Relaxed point defects in Zn2LiAlO4 (Pmn21)

Each is one defect in a periodic cell, named by the atoms that it adds and removes. Nearby atoms may have rearranged, and its site needn't be the most stable one. Unless it was free, the lattice is the bulk crystal's, which may come from another functional.

O in place of one Al atom (Al7Li8O33Zn16, charge +1), loosely relaxed in r2SCAN+rVV10:
64
Lattice="6.3413 5.4051 -5.0463 6.3413 -5.4051 -5.0463 -6.3413 5.4051 -5.0463" pbc="T T T"
O 6.339 4.443 -13.376
Zn 4.722 3.661 -12.604
Zn 7.957 3.661 -12.605
O 3.19 6.343 -10.872
O 3.156 0.904 -10.84
O 9.525 0.909 -10.84
O 6.34 0.757 -10.684
O 1.743 3.563 -10.699
O 1.445 9.005 -10.664
O 4.895 3.648 -10.649
O 7.789 3.65 -10.649
Zn 1.547 1.76 -10.127
Zn 4.751 1.772 -10.109
Zn 7.927 1.773 -10.108
Li 3.238 4.546 -10.107
Al 6.341 4.491 -10.091
Al -0.001 9.858 -10.091
Zn 1.7 7.197 -10.032
O 0 4.689 -9.935
O -0.002 4.64 -8.465
O 6.341 -0.979 -8.369
O 6.34 4.476 -8.326
O 3.18 -0.749 -8.185
O 9.501 -0.747 -8.188
O 3.189 4.674 -8.154
O -1.701 1.743 -8.149
O 1.697 1.742 -8.149
O 4.647 1.723 -8.122
O 8.031 1.724 -8.121
O -1.735 7.162 -8.097
O 1.729 7.162 -8.097
Li 6.34 0.839 -7.69
Zn -1.657 3.619 -7.664
Zn 1.653 3.618 -7.666
Li -0.002 0.872 -7.605
Al 3.165 0.91 -7.595
Al 9.514 0.91 -7.595
Zn 4.755 3.617 -7.594
Zn 7.925 3.618 -7.594
Al 3.199 6.332 -7.556
Li -0.002 6.464 -7.556
Zn 4.758 -1.758 -7.549
Zn 7.924 -1.759 -7.548
O 3.148 0.938 -5.827
O 4.607 -1.838 -5.652
O -1.443 3.667 -5.709
O 1.441 3.668 -5.711
O 6.339 -4.698 -5.633
O -0.001 0.742 -5.645
O 4.895 3.601 -5.618
O 6.339 0.624 -5.352
Zn 4.792 -3.644 -5.079
Li 3.102 -0.862 -5.063
Zn -1.546 1.795 -5.079
Zn 1.543 1.796 -5.079
Li -3.162 4.498 -5.09
Al -0.001 4.489 -5.094
Li 3.161 4.499 -5.092
Zn 4.639 1.792 -4.985
O 3.149 -0.733 -3.111
O -1.704 1.763 -3.112
O 1.7 1.762 -3.112
Li -0.002 0.892 -2.563
Al 3.138 0.924 -2.51

O in place of one Al atom (Al7Li8O33Zn16, charge -3), loosely relaxed in r2SCAN+rVV10:
64
Lattice="6.3413 5.4051 -5.0463 6.3413 -5.4051 -5.0463 -6.3413 5.4051 -5.0463" pbc="T T T"
O 6.344 4.453 -13.329
Zn 4.69 3.6 -12.674
Zn 7.986 3.636 -12.637
Al 3.225 6.335 -12.614
O 9.505 0.862 -10.883
O 3.233 6.353 -10.857
O 3.166 0.894 -10.839
O 1.755 3.594 -10.696
O 4.913 3.692 -10.706
O 7.803 3.697 -10.673
O 1.505 9.093 -10.562
O 6.342 0.922 -10.538
Zn 1.537 1.836 -10.143
Zn 4.691 1.837 -10.118
Zn 7.989 1.821 -10.123
Li 3.207 4.531 -10.139
Al 6.346 4.49 -10.08
Zn 1.55 7.075 -10.123
Al 0.004 9.844 -10.049
O 6.391 -0.942 -8.573
O 6.322 4.417 -8.315
O 3.179 -0.735 -8.18
O 9.527 -0.714 -8.169
O -1.651 1.737 -8.154
O 4.536 1.776 -8.177
O 8.174 1.79 -8.193
O 3.248 4.644 -8.177
O 1.661 1.712 -8.14
O -1.75 7.105 -8.144
O 1.751 7.153 -8.143
Li 6.369 0.895 -7.851
Zn -1.556 3.731 -7.868
Zn 4.857 -1.7 -7.742
Zn 1.643 3.625 -7.686
Li 0.005 0.889 -7.555
Al 3.133 0.913 -7.579
Al 3.2 6.296 -7.594
Zn 7.839 -1.665 -7.506
Zn 7.891 3.571 -7.462
Li 0.011 6.419 -7.497
Zn 4.76 3.568 -7.449
O 0.065 4.616 -7.383
O 6.414 1.185 -6.061
O 4.523 -1.967 -5.809
O 3.134 0.914 -5.824
O 6.356 -4.716 -5.627
O 0.021 0.753 -5.585
O 1.598 3.624 -5.602
O -1.544 3.656 -5.596
O 4.864 3.655 -5.518
Al 0.029 4.515 -5.448
Zn 4.781 -3.743 -5.067
Zn 4.886 1.406 -5.058
Zn -1.542 1.832 -5.066
Li -3.15 4.515 -5.091
Li 3.155 -0.856 -5.02
Zn 1.601 1.813 -5.008
Li 3.178 4.467 -5.04
O 5.141 -1.068 -4.764
O 3.029 -0.746 -3.051
O -1.685 1.739 -3.076
O 1.673 1.757 -3.053
Li 0.009 0.865 -2.545
Al 3.115 0.908 -2.498

O in place of one Al atom (Al7Li8O33Zn16, charge -5), loosely relaxed in r2SCAN+rVV10:
64
Lattice="6.3413 5.4051 -5.0463 6.3413 -5.4051 -5.0463 -6.3413 5.4051 -5.0463" pbc="T T T"
O 6.402 4.478 -13.308
Zn 4.764 3.551 -12.75
Zn 8.126 3.657 -12.632
Al 3.226 6.302 -12.641
O 3.178 6.395 -10.889
O 3.176 1.069 -10.804
O 9.537 0.752 -10.741
O 4.878 3.76 -10.724
O 7.726 3.647 -10.647
O 1.704 3.699 -10.625
O 1.448 9.142 -10.583
O 6.336 0.932 -10.479
Zn 8.039 1.791 -10.134
Zn 4.734 1.922 -10.061
Al 6.332 4.515 -10.086
Li 3.177 4.631 -10.067
Zn 1.523 7.14 -10.077
Zn 1.538 1.939 -10.05
Al -0.01 9.966 -10.028
O 6.41 -0.889 -8.499
O 3.093 -0.511 -8.4
O 6.345 4.425 -8.326
O 8.153 1.763 -8.178
Zn 4.742 -1.762 -8.142
O 9.534 -0.776 -8.108
O -1.638 1.697 -8.099
O 1.697 1.872 -8.054
O 4.573 1.902 -8.125
O 3.237 4.811 -8.098
O -1.676 7.025 -8.143
O 1.734 7.139 -8.135
Li 6.355 0.927 -7.768
Zn -1.564 3.681 -7.823
Li 0.052 0.913 -7.6
Al 3.167 1.009 -7.577
Zn 1.705 3.786 -7.58
Zn 7.866 3.547 -7.478
Al -3.179 6.353 -7.498
Al 3.337 6.567 -7.46
Zn 7.827 -1.66 -7.444
Zn 4.723 3.725 -7.396
Li 0.059 6.413 -7.424
O 0.018 4.585 -7.254
O 3.656 -2.488 -6.744
O 6.411 1.095 -5.969
O 3.193 0.775 -5.834
O 0.126 0.743 -5.67
O 6.342 -4.559 -5.561
O 1.601 3.605 -5.51
O 4.878 3.807 -5.506
Li 3.198 -1.157 -5.422
O -1.543 3.659 -5.37
Al 0.046 4.523 -5.359
Zn 4.767 -3.312 -5.179
Zn -1.498 1.734 -5.219
Li -3.208 4.617 -5.231
Zn 1.714 1.759 -5.016
Li 3.211 4.45 -4.978
Zn 5.023 0.526 -4.9
O 4.92 -1.408 -4.693
O -1.475 1.497 -3.308
O 1.733 1.777 -3.051
O 3.053 -0.746 -2.787
Li 0.087 0.858 -2.532

O in place of one Al atom (Al7Li8O33Zn16, charge +2, atomic moments summing to 0.8 μB), loosely relaxed in r2SCAN+rVV10:
64
Lattice="6.3413 5.4051 -5.0463 6.3413 -5.4051 -5.0463 -6.3413 5.4051 -5.0463" pbc="T T T"
O 6.34 4.455 -13.386
Zn 4.733 3.667 -12.603
Zn 7.946 3.667 -12.603
O 3.18 6.336 -10.869
O 3.166 0.921 -10.847
O 9.514 0.922 -10.846
O 6.34 0.761 -10.683
O 1.777 3.504 -10.745
O 1.449 9.018 -10.674
O 4.888 3.654 -10.647
O 7.793 3.654 -10.647
Zn 1.552 1.686 -10.094
Zn 4.761 1.779 -10.1
Zn 7.919 1.78 -10.099
Al 6.341 4.49 -10.096
Li 3.27 4.56 -10.099
Zn 1.725 7.234 -10.023
O -0.001 4.739 -9.873
O -0.002 4.667 -8.464
O 6.34 -0.956 -8.363
O 6.34 4.473 -8.331
O 3.171 -0.747 -8.19
O 9.509 -0.746 -8.191
O 3.177 4.675 -8.161
O -1.702 1.748 -8.137
O 1.699 1.747 -8.138
O 4.646 1.726 -8.118
O 8.034 1.726 -8.117
O -1.729 7.168 -8.098
O 1.725 7.168 -8.098
Li 6.34 0.863 -7.717
Zn 4.744 -1.776 -7.64
Zn 7.936 -1.776 -7.64
Li -0.002 0.869 -7.598
Al 3.171 0.906 -7.592
Al 9.509 0.906 -7.592
Zn -1.686 3.607 -7.615
Zn 1.683 3.606 -7.615
Zn 4.756 3.621 -7.605
Zn 7.924 3.621 -7.604
Al 3.193 6.334 -7.561
Li -0.002 6.497 -7.533
O 3.159 0.931 -5.823
O 4.566 -1.9 -5.698
O -0.001 0.74 -5.65
O -1.442 3.663 -5.683
O 1.44 3.663 -5.683
O 6.34 -4.701 -5.648
O 4.891 3.613 -5.629
O 6.34 0.626 -5.304
Li 3.07 -0.845 -5.053
Zn -1.544 1.776 -5.085
Zn 1.542 1.776 -5.085
Li -3.164 4.507 -5.093
Al -0.001 4.499 -5.088
Li 3.163 4.507 -5.094
Al 6.34 4.451 -5.052
Zn 4.787 -3.718 -5.046
Zn 4.613 1.829 -4.977
O 3.161 -0.73 -3.115
O -1.704 1.748 -3.121
O 1.7 1.748 -3.121
Li -0.002 0.882 -2.573
Al 3.145 0.929 -2.515

O in place of one Al atom (Al7Li8O33Zn16, charge -2, atomic moments summing to 0.9 μB), loosely relaxed in r2SCAN+rVV10:
64
Lattice="6.3413 5.4051 -5.0463 6.3413 -5.4051 -5.0463 -6.3413 5.4051 -5.0463" pbc="T T T"
O 6.339 4.454 -13.344
Zn 4.69 3.63 -12.628
Zn 7.965 3.629 -12.626
Al 3.203 6.34 -12.617
O 9.513 0.915 -10.868
O 3.213 6.348 -10.86
O 3.175 0.861 -10.847
O 1.756 3.586 -10.723
O 4.917 3.684 -10.673
O 7.826 3.701 -10.658
O 6.346 0.916 -10.559
O 1.469 9.005 -10.599
Zn 1.561 1.834 -10.155
Zn 4.698 1.813 -10.108
Zn 7.966 1.82 -10.083
Li 3.198 4.523 -10.14
Al 6.359 4.496 -10.085
Zn 1.52 7.018 -10.121
Al 0.016 9.836 -10.061
O 6.399 -0.943 -8.574
O 6.344 4.448 -8.319
O 3.17 -0.738 -8.166
O 9.536 -0.702 -8.186
O 1.675 1.715 -8.156
O -1.684 1.77 -8.168
O 3.229 4.667 -8.173
O 4.572 1.771 -8.148
O 8.105 1.776 -8.132
O -1.745 7.149 -8.134
O 1.735 7.158 -8.146
Zn 4.84 -1.708 -7.817
Li 6.346 0.841 -7.761
Zn 1.64 3.619 -7.686
Zn -1.573 3.704 -7.728
Li 0.005 0.897 -7.576
Al 3.141 0.92 -7.58
Al 3.182 6.318 -7.584
Zn 7.861 -1.689 -7.536
Zn 4.752 3.614 -7.528
Zn 7.925 3.615 -7.506
Li -0.001 6.415 -7.513
O 0.052 4.597 -7.402
O 6.321 0.888 -5.863
O 4.636 -1.918 -5.79
O 3.133 0.936 -5.825
O 6.373 -4.729 -5.632
O 0.014 0.754 -5.61
O -1.542 3.64 -5.583
O 1.605 3.634 -5.605
O 4.882 3.644 -5.57
Al 0.038 4.517 -5.442
Zn 4.811 -3.751 -5.071
Li 3.157 -0.819 -5.058
Zn 4.797 1.65 -5.066
Zn -1.553 1.8 -5.059
Li -3.178 4.486 -5.086
Li 3.182 4.491 -5.055
Zn 1.582 1.818 -5.02
O 5.233 -1.016 -4.838
O 3.099 -0.75 -3.095
O -1.69 1.747 -3.065
O 1.686 1.736 -3.067
Li 0.018 0.88 -2.546
Al 3.14 0.912 -2.51

O in place of one Al atom (Al7Li8O33Zn16, charge -4, atomic moments summing to 0.9 μB), loosely relaxed in r2SCAN+rVV10:
64
Lattice="6.3413 5.4051 -5.0463 6.3413 -5.4051 -5.0463 -6.3413 5.4051 -5.0463" pbc="T T T"
O 6.412 4.452 -13.311
Zn 4.743 3.564 -12.761
Al 3.222 6.321 -12.635
Zn 8.126 3.681 -12.543
O 3.19 0.954 -10.851
O 3.201 6.391 -10.879
O 1.726 3.629 -10.652
O 4.86 3.718 -10.742
O 7.698 3.672 -10.619
O 1.473 9.149 -10.61
O 6.351 0.927 -10.513
Zn 8.05 1.805 -10.151
Zn 1.566 1.857 -10.104
Zn 4.715 1.875 -10.091
Al 6.278 4.511 -10.079
Li 3.187 4.578 -10.14
Zn 1.555 7.169 -10.082
Al 0 9.936 -10.034
O 6.389 -0.938 -8.559
O 3.144 -0.614 -8.342
O 6.289 4.445 -8.315
O 8.161 1.784 -8.193
O 3.246 4.695 -8.174
O -1.699 7.039 -8.169
O 9.522 -0.748 -8.132
O -1.651 1.725 -8.138
O 1.695 1.776 -8.096
O 4.57 1.825 -8.144
O 1.808 7.19 -8.113
Zn 4.799 -1.718 -7.88
Li 6.377 0.903 -7.8
Zn -1.576 3.709 -7.759
Zn 1.658 3.689 -7.695
Li 0.03 0.892 -7.583
Al 3.165 0.947 -7.568
Zn 7.826 -1.66 -7.463
Zn 7.852 3.576 -7.503
Al 3.278 6.356 -7.532
Zn 4.733 3.619 -7.383
O 0.059 4.634 -7.369
Li 0.059 6.454 -7.439
O 3.873 -2.162 -6.29
O 6.459 1.091 -5.994
O 3.18 0.825 -5.814
O 3.192 6.182 -5.784
O 6.337 -4.597 -5.574
O 0.056 0.757 -5.622
O 1.591 3.608 -5.586
O -1.54 3.671 -5.574
O 4.883 3.759 -5.497
Al 0.047 4.523 -5.43
Li -3.179 4.561 -5.162
Zn 4.815 -3.385 -5.109
Zn -1.529 1.805 -5.131
Li 3.099 -1 -5.029
Zn 1.664 1.788 -5.021
Li 3.198 4.459 -5.018
Zn 4.999 0.727 -4.941
O 5.113 -1.303 -4.658
O -1.6 1.651 -3.188
O 1.699 1.775 -3.058
O 3.023 -0.735 -3.018
Li 0.029 0.88 -2.532
Al 3.138 0.931 -2.504

Li in place of one O atom (Al8Li9O31Zn16, charge +3), loosely relaxed in r2SCAN+rVV10:
64
Lattice="6.3413 5.4051 -5.0463 6.3413 -5.4051 -5.0463 -6.3413 5.4051 -5.0463" pbc="T T T"
O 6.311 4.53 -13.384
Zn 7.863 3.598 -12.723
Zn 4.703 3.764 -12.612
O 9.513 0.971 -10.892
O 3.171 6.375 -10.919
O 6.37 0.747 -10.751
O 1.383 3.798 -10.684
O 4.96 3.798 -10.684
O 7.951 3.75 -10.666
O 1.41 9.04 -10.575
O 3.171 0.969 -10.53
Zn 7.906 1.766 -10.185
Zn 1.338 1.959 -10.218
Zn 5.003 1.958 -10.217
Li 3.171 4.567 -10.126
Al 6.45 4.556 -10.097
Zn 1.573 7.122 -10.129
Al 3.171 0.94 -8.614
O 6.372 -0.875 -8.337
O 1.688 1.773 -8.255
O 4.653 1.774 -8.254
O -0.004 4.492 -8.343
O 6.347 4.492 -8.344
O 9.513 -0.668 -8.222
O -1.736 1.858 -8.221
O 8.078 1.858 -8.221
O 3.171 4.664 -8.181
O 1.698 7.142 -8.164
O 3.171 -0.726 -8.085
O -1.747 7.189 -7.975
Zn 4.82 -1.807 -7.677
Zn 7.981 -1.642 -7.566
Li 0.034 0.954 -7.618
Li 6.307 0.954 -7.618
Al 9.512 0.993 -7.638
Zn 1.619 3.631 -7.616
Zn 4.724 3.632 -7.617
Li 0.037 6.267 -7.606
Al 3.171 6.323 -7.607
Zn -1.493 3.655 -7.464
Zn 7.836 3.654 -7.464
Al -3.17 6.327 -7.344
Li 3.171 -0.616 -6.184
O 6.313 -4.659 -5.705
O 4.733 -1.655 -5.62
O 0.123 0.815 -5.633
O 6.219 0.815 -5.633
O 1.492 3.671 -5.621
O 4.851 3.672 -5.622
O -1.408 3.634 -5.528
Li -3.169 4.257 -5.159
Zn 4.778 -3.638 -5.139
Al 6.234 -0.85 -5.05
Zn -1.572 1.716 -5.084
Li 3.171 4.565 -5.12
Al 0.036 4.527 -5.05
Al 6.308 4.527 -5.05
Zn 1.354 1.972 -4.791
Zn 4.988 1.973 -4.79
Li 3.172 -1.858 -4.323
O -1.697 1.737 -3.118
O 1.748 1.783 -2.929
O 3.171 -0.744 -2.83
Li -0.036 0.862 -2.56

Li in place of one O atom (Al8Li9O31Zn16, charge -1), loosely relaxed in r2SCAN+rVV10:
64
Lattice="6.3413 5.4051 -5.0463 6.3413 -5.4051 -5.0463 -6.3413 5.4051 -5.0463" pbc="T T T"
O 6.322 4.656 -13.609
Al 3.285 6.298 -12.531
Zn 4.967 3.682 -12.449
Zn 7.721 3.691 -12.422
O 9.487 0.835 -10.838
O 3.194 0.859 -10.828
O 3.342 6.409 -10.764
O 1.47 9.071 -10.776
O 6.337 0.68 -10.638
O 1.465 3.747 -10.645
O 4.76 3.515 -10.376
Zn 1.692 1.875 -10.256
O 7.978 3.478 -10.306
Al 6.377 4.286 -10.141
Li 3.177 4.566 -10.072
Zn 1.651 7.235 -10.093
Zn 4.771 1.631 -9.985
Zn 7.915 1.594 -9.972
Al 0.004 4.547 -10.046
Li -0.028 1.087 -8.858
O 6.341 -0.928 -8.277
O 0.002 4.462 -8.286
O 6.341 4.471 -8.337
O -1.642 1.743 -8.177
O 1.612 1.725 -8.159
O 3.049 -0.774 -8.05
O 3.092 4.671 -8.145
O -1.683 7.216 -8.104
O 1.684 7.222 -8.104
O 9.635 -0.775 -8.045
O 8.108 1.64 -7.997
O 4.558 1.66 -8.015
Zn 4.692 3.615 -7.707
Zn 7.995 3.603 -7.716
Zn 4.685 -1.735 -7.602
Zn 7.995 -1.732 -7.597
Al -3.112 6.336 -7.553
Li 0.002 6.325 -7.568
Al 3.109 6.331 -7.562
Al 3.053 0.893 -7.488
Li 6.336 0.88 -7.488
Zn -1.582 3.615 -7.493
Zn 1.582 3.612 -7.493
Li 0.068 0.638 -7.006
O 6.334 -4.554 -5.657
O 3.005 1.007 -5.72
O 4.869 3.658 -5.729
O 4.885 -1.653 -5.605
O 6.344 0.815 -5.536
O -1.508 3.676 -5.539
O 1.502 3.675 -5.539
Al 6.338 4.492 -5.251
Zn 4.624 -3.519 -5.223
Li 3.184 -0.835 -5.013
Zn -1.239 1.695 -4.962
Zn 1.24 1.694 -4.953
Zn 4.694 1.822 -5.046
Al -0.003 4.427 -5.001
Li -3.229 4.465 -5.011
Li 3.229 4.455 -5.007
O 3.248 -0.727 -3.083
O -1.751 1.758 -2.986
O 1.75 1.76 -2.984
Li -0.002 0.909 -2.584

Zn in place of one O atom (Al8Li8O31Zn17, charge +4), loosely relaxed in r2SCAN+rVV10:
64
Lattice="6.3413 5.4051 -5.0463 6.3413 -5.4051 -5.0463 -6.3413 5.4051 -5.0463" pbc="T T T"
O 6.285 4.565 -13.39
Zn 7.81 3.593 -12.804
Zn 4.688 3.748 -12.633
O 9.513 1.015 -10.893
O 3.171 6.375 -10.911
O 6.353 0.75 -10.772
O 7.887 3.739 -10.656
O 1.412 3.788 -10.704
O 4.93 3.788 -10.704
O 1.41 9.054 -10.563
O 3.172 0.942 -10.531
Zn 7.878 1.722 -10.184
Zn 1.354 1.956 -10.222
Zn 4.989 1.957 -10.222
Li 3.171 4.565 -10.126
Al 6.383 4.573 -10.094
Zn 1.579 7.137 -10.136
Al 3.17 0.95 -8.598
O 6.398 -0.84 -8.344
O 1.684 1.782 -8.262
O 4.658 1.781 -8.262
O 0.035 4.512 -8.348
O 6.309 4.513 -8.348
O 9.512 -0.659 -8.238
O -1.77 1.901 -8.233
O 8.112 1.902 -8.234
O 3.171 4.683 -8.184
O 1.699 7.157 -8.169
O -1.75 7.181 -8.002
O 3.171 -0.679 -7.91
Zn 4.873 -1.812 -7.758
Zn 7.995 -1.658 -7.587
Li 0.032 0.972 -7.619
Li 6.308 0.972 -7.619
Al 9.512 0.981 -7.62
Zn 1.643 3.634 -7.611
Zn 4.699 3.634 -7.613
Li 0.039 6.286 -7.623
Al 3.171 6.338 -7.612
Zn -1.42 3.682 -7.454
Zn 7.763 3.682 -7.453
Al -3.17 6.325 -7.364
Zn 3.171 -0.731 -5.949
O 6.331 -4.656 -5.724
O 4.797 -1.666 -5.61
O 0.112 0.823 -5.642
O 6.231 0.823 -5.643
O 1.499 3.678 -5.626
O 4.845 3.679 -5.627
O -1.406 3.648 -5.517
Li -3.169 4.321 -5.45
Zn 4.806 -3.682 -5.137
Zn -1.579 1.731 -5.089
Al 0.047 4.537 -5.057
Al 6.297 4.536 -5.056
Li 3.171 4.575 -5.128
Al 6.301 -0.831 -5.048
Zn 1.364 1.973 -4.818
Zn 4.98 1.974 -4.817
Li 3.171 -2.219 -3.985
O -1.698 1.752 -3.122
O 1.75 1.775 -2.955
O 3.171 -0.772 -2.798
Li -0.037 0.88 -2.576

Zn in place of one O atom (Al8Li8O31Zn17, charge -2), loosely relaxed in r2SCAN+rVV10:
64
Lattice="6.3413 5.4051 -5.0463 6.3413 -5.4051 -5.0463 -6.3413 5.4051 -5.0463" pbc="T T T"
O 6.347 4.444 -13.347
Zn 4.741 3.556 -12.638
Al 3.191 6.384 -12.581
Zn 7.923 3.617 -12.536
O 9.586 0.971 -10.884
O 1.434 3.71 -10.924
O 3.199 0.885 -10.795
O 3.197 6.469 -10.835
O 6.14 0.948 -10.682
O 4.835 3.72 -10.69
O 1.517 9.067 -10.666
O 7.766 3.576 -10.582
Zn 1.546 1.842 -10.322
Li 3.138 4.587 -10.327
Zn 7.884 1.618 -10.12
Al 6.308 4.441 -10.056
Zn 1.548 7.187 -10.073
Al 0.095 9.884 -10.059
Zn 4.622 1.919 -10.003
O 0.035 4.477 -8.521
O 3.253 4.776 -8.428
O 1.657 1.688 -8.343
O 6.275 4.381 -8.297
O 3.055 -0.769 -8.239
O 6.094 -0.696 -8.191
O 9.605 -0.679 -8.081
O -1.672 1.766 -8.113
O 4.525 1.794 -8.067
O 8.066 1.751 -8.14
O -1.742 7.095 -8.142
O 1.69 7.155 -8.1
Zn 7.865 -1.824 -8.048
Zn 1.676 3.649 -7.759
Zn 4.614 -1.742 -7.581
Li 0.036 0.893 -7.579
Al 3.065 0.895 -7.603
Zn 7.933 3.64 -7.597
Zn -1.424 3.654 -7.554
Li -0.003 6.241 -7.618
Al 3.172 6.321 -7.615
Li 6.273 1.049 -7.532
Zn 4.574 3.672 -7.501
Al -3.141 6.224 -7.497
O 3.222 0.549 -5.877
O 6.3 -4.696 -5.614
O 4.874 -1.769 -5.64
O 0.046 0.695 -5.584
O 6.294 0.848 -5.629
O -1.452 3.705 -5.58
O 4.989 3.659 -5.573
Zn 1.809 3.65 -5.526
Al 6.342 -0.871 -5.235
Zn 4.561 1.776 -5.106
Li -3.179 4.495 -5.08
Zn 4.832 -3.579 -5.028
Li 3.193 -1.079 -5.001
Zn -1.474 1.809 -5.037
Zn 1.765 1.509 -4.882
Al -0.143 4.737 -4.917
Li 3.704 4.823 -4.856
O 3.244 -0.837 -3.058
O -1.711 1.782 -3.083
O 1.631 1.471 -2.839
Li -0.087 0.805 -2.509

Zn in place of one O atom (Al8Li8O31Zn17, charge -4), loosely relaxed in r2SCAN+rVV10:
64
Lattice="6.3413 5.4051 -5.0463 6.3413 -5.4051 -5.0463 -6.3413 5.4051 -5.0463" pbc="T T T"
O 6.452 4.47 -13.287
Zn 4.84 3.529 -12.623
Al 3.214 6.428 -12.543
Zn 7.982 3.6 -12.427
O 9.71 1.126 -10.932
O 1.425 3.796 -10.929
O 6.181 0.768 -10.756
O 3.165 0.885 -10.847
O 3.167 6.531 -10.808
O 4.799 3.513 -10.658
O 1.623 9.12 -10.647
O 7.713 3.427 -10.502
Li 3.163 4.589 -10.35
Zn 1.612 1.956 -10.314
Zn 7.942 1.367 -10.099
Zn 1.484 7.232 -10.083
Zn 4.693 1.697 -9.985
Al 6.23 4.269 -9.986
Al 0.245 9.974 -9.998
O -0.016 4.525 -8.545
O 3.198 4.798 -8.472
O 1.653 1.694 -8.353
O 6.205 -0.771 -8.326
O 3.082 -0.777 -8.209
O 6.188 4.319 -8.233
O -1.77 7.084 -8.163
Zn 8.015 -1.776 -8.126
O 4.514 1.725 -8.058
O 8.062 1.725 -8.113
O -1.672 1.819 -8.132
O 1.691 7.171 -8.107
O 9.754 -0.635 -7.938
Zn 4.7 -1.73 -7.656
Zn 1.538 3.663 -7.676
Li -0.03 6.269 -7.656
Al 3.026 0.891 -7.561
Li 6.261 0.996 -7.574
Zn 7.871 3.616 -7.581
Zn -1.475 3.704 -7.557
Al 3.191 6.333 -7.644
Li 0.024 0.896 -7.545
Zn 4.312 3.607 -7.3
O 3.001 0.545 -5.839
O 4.873 -1.673 -5.696
O 6.383 -4.612 -5.571
O -0.146 0.461 -5.638
O 6.219 0.922 -5.648
O -1.509 3.719 -5.601
Zn 2.177 3.635 -5.53
O 5.198 3.743 -5.504
Al 6.326 -0.781 -5.252
Zn -1.445 1.818 -5.076
Zn 4.258 2.003 -5.105
Li -3.123 4.532 -5.059
Al 0.043 4.492 -5.081
Zn 4.91 -3.47 -5.042
Li 3.119 -1.085 -5.006
Zn 1.377 1.598 -5.013
Li 3.858 4.942 -4.81
O 3.179 -0.834 -3.079
O -1.688 1.789 -3.126
O 1.588 1.53 -2.888
Li -0.101 0.77 -2.494
Al 3.138 0.837 -2.51

Zn in place of one O atom (Al8Li8O31Zn17, charge +3, atomic moments summing to 0.6 μB), relaxed in r2SCAN+rVV10:
64
Lattice="6.3413 5.4051 -5.0463 6.3413 -5.4051 -5.0463 -6.3413 5.4051 -5.0463" pbc="T T T"
O 6.315 4.55 -13.374
Zn 7.865 3.619 -12.725
Zn 4.709 3.713 -12.661
O 9.513 0.974 -10.893
O 3.171 6.405 -10.901
O 1.372 3.777 -10.719
O 4.971 3.776 -10.719
O 7.962 3.774 -10.631
O 1.407 9.046 -10.567
O 3.172 0.957 -10.526
Zn 7.892 1.739 -10.2
Zn 1.327 1.939 -10.237
Zn 5.016 1.939 -10.237
Li 3.171 4.567 -10.153
Al 6.421 4.57 -10.098
Zn 1.543 7.137 -10.113
Al 3.171 0.967 -8.605
O 6.368 -0.855 -8.328
O 1.679 1.797 -8.278
O 4.663 1.797 -8.278
O 0.025 4.501 -8.349
O 6.318 4.501 -8.349
O 9.512 -0.666 -8.203
O -1.765 1.891 -8.244
O 8.107 1.891 -8.243
O 3.171 4.684 -8.2
O 1.703 7.172 -8.147
O -1.751 7.167 -8.009
O 3.171 -0.645 -7.895
Zn 4.818 -1.786 -7.678
Zn 7.974 -1.692 -7.615
Li 0.038 0.961 -7.614
Li 6.304 0.961 -7.614
Al 9.512 0.991 -7.618
Zn 1.637 3.645 -7.6
Zn 4.706 3.645 -7.601
Li 0.019 6.295 -7.647
Al 3.171 6.338 -7.612
Zn -1.436 3.664 -7.454
Zn 7.778 3.664 -7.454
Al -3.17 6.324 -7.359
Zn 3.171 -0.323 -5.876
O 0.037 6.119 -5.719
O 4.722 -1.631 -5.585
O 0.129 0.828 -5.625
O 6.214 0.828 -5.625
O 1.513 3.639 -5.611
O 4.829 3.639 -5.611
O -1.405 3.641 -5.52
Li -3.17 4.312 -5.431
Zn 4.792 -3.666 -5.154
Al 6.263 -0.834 -5.052
Zn -1.542 1.732 -5.067
Li 3.171 4.563 -5.106
Al 0.06 4.49 -5.04
Al 6.283 4.49 -5.04
Zn 1.635 1.833 -4.937
Zn 4.707 1.833 -4.937
Li 3.171 -2.091 -4.125
O -1.702 1.767 -3.101
O 1.752 1.761 -2.963
O 3.171 -0.783 -2.746
Li -0.019 0.89 -2.601
O -0.036 0.714 -0.672
